Relaxed structures: In0.1875Ga0.8125As0.3125Sb0.6875/AlAs0.1875Sb0.8125 on InAs(001)

Each layer is strained to the substrate's lattice, and an alloy is one quasirandom cell.

A superlattice of the two layers (Al24As11Ga20In4Sb37), relaxed in r2SCAN:
96
Lattice="8.6069 0 0 0 8.6069 0 0 0 36.1692" pbc="T T T"
In 0.016 0.129 0.708
Ga 0.037 4.178 0.685
Ga 4.268 4.294 0.698
Ga 4.288 0.009 0.767
Sb 6.435 4.259 2.2
Sb 6.374 0.032 2.321
Sb 2.174 4.249 2.279
Sb 2.232 0.038 2.393
Ga 6.442 6.428 3.727
Ga 6.327 2.17 3.841
Ga 2.165 6.413 3.799
Ga 2.285 2.182 3.942
Sb 8.563 2.223 5.274
Sb 8.578 6.385 5.264
Sb 4.333 6.455 5.314
As 4.355 2.151 5.354
Ga 4.412 4.212 6.733
Ga 4.338 0.093 6.818
In 8.579 0 6.937
Ga 8.467 4.305 6.851
Sb 2.183 4.227 8.153
As 6.388 4.304 8.245
As 2.287 0.09 8.256
As 6.32 8.602 8.344
Ga 6.403 2.176 9.607
Ga 2.205 2.096 9.676
Ga 6.317 6.43 9.681
In 2.289 6.517 9.749
Sb 8.589 2.209 11.091
Sb 4.328 2.159 11.228
Sb 8.497 6.383 11.192
As 4.422 6.452 11.29
Ga 8.581 4.259 12.749
Ga 4.346 4.393 12.689
Ga 4.363 8.522 12.676
In 8.57 0.033 12.796
Sb 2.189 4.311 14.217
Sb 6.43 4.288 14.319
Sb 2.291 8.592 14.299
Sb 6.328 0.008 14.395
Ga 2.291 2.172 15.796
Ga 2.187 6.427 15.787
Ga 6.311 2.153 15.907
Ga 6.425 6.445 15.855
Sb 0.032 2.136 17.24
As 4.261 2.151 17.341
Sb 0.029 6.473 17.3
Sb 4.279 6.437 17.395
Al 0.12 0.023 18.844
Al 4.192 0.129 18.813
Al 4.297 4.158 18.792
Al 0.001 4.284 18.779
As 2.152 0.057 20.284
Sb 6.462 0.051 20.258
Sb 6.465 4.248 20.343
Sb 2.139 4.263 20.317
Al 2.164 6.573 21.661
Al 2.053 2.049 21.805
Al 6.443 6.491 21.776
Al 6.579 2.106 21.926
As 0.051 2.098 23.311
Sb 4.277 2.11 23.294
Sb 0.039 6.488 23.254
Sb 4.264 6.501 23.282
Al 0.028 4.201 24.674
Al 0.101 0.08 24.787
Al 4.288 4.304 24.77
Al 4.193 0.005 24.888
As 2.122 0.015 26.268
Sb 6.476 0.011 26.265
Sb 2.131 4.295 26.285
Sb 6.483 4.292 26.276
Al 2.145 2.04 27.717
Al 2.131 6.573 27.703
Al 6.459 2.127 27.837
Al 6.475 6.481 27.819
Sb 0.041 2.11 29.329
Sb 4.26 2.098 29.317
Sb 0.041 6.505 29.331
Sb 4.263 6.512 29.315
Al 0.033 4.308 30.806
Al 4.27 4.295 30.789
Al 0.103 0.005 30.946
Al 4.195 0.015 30.969
Sb 6.451 4.288 32.316
As 2.128 0.026 32.403
Sb 6.472 0.017 32.403
Sb 2.157 4.299 32.37
Al 2.149 6.557 33.79
Al 2.068 2.077 33.859
Al 6.552 2.178 33.943
Al 6.452 6.431 33.88
As 0.031 2.236 35.288
Sb 4.284 2.128 35.368
Sb 0.028 6.38 35.364
Sb 4.271 6.48 35.385
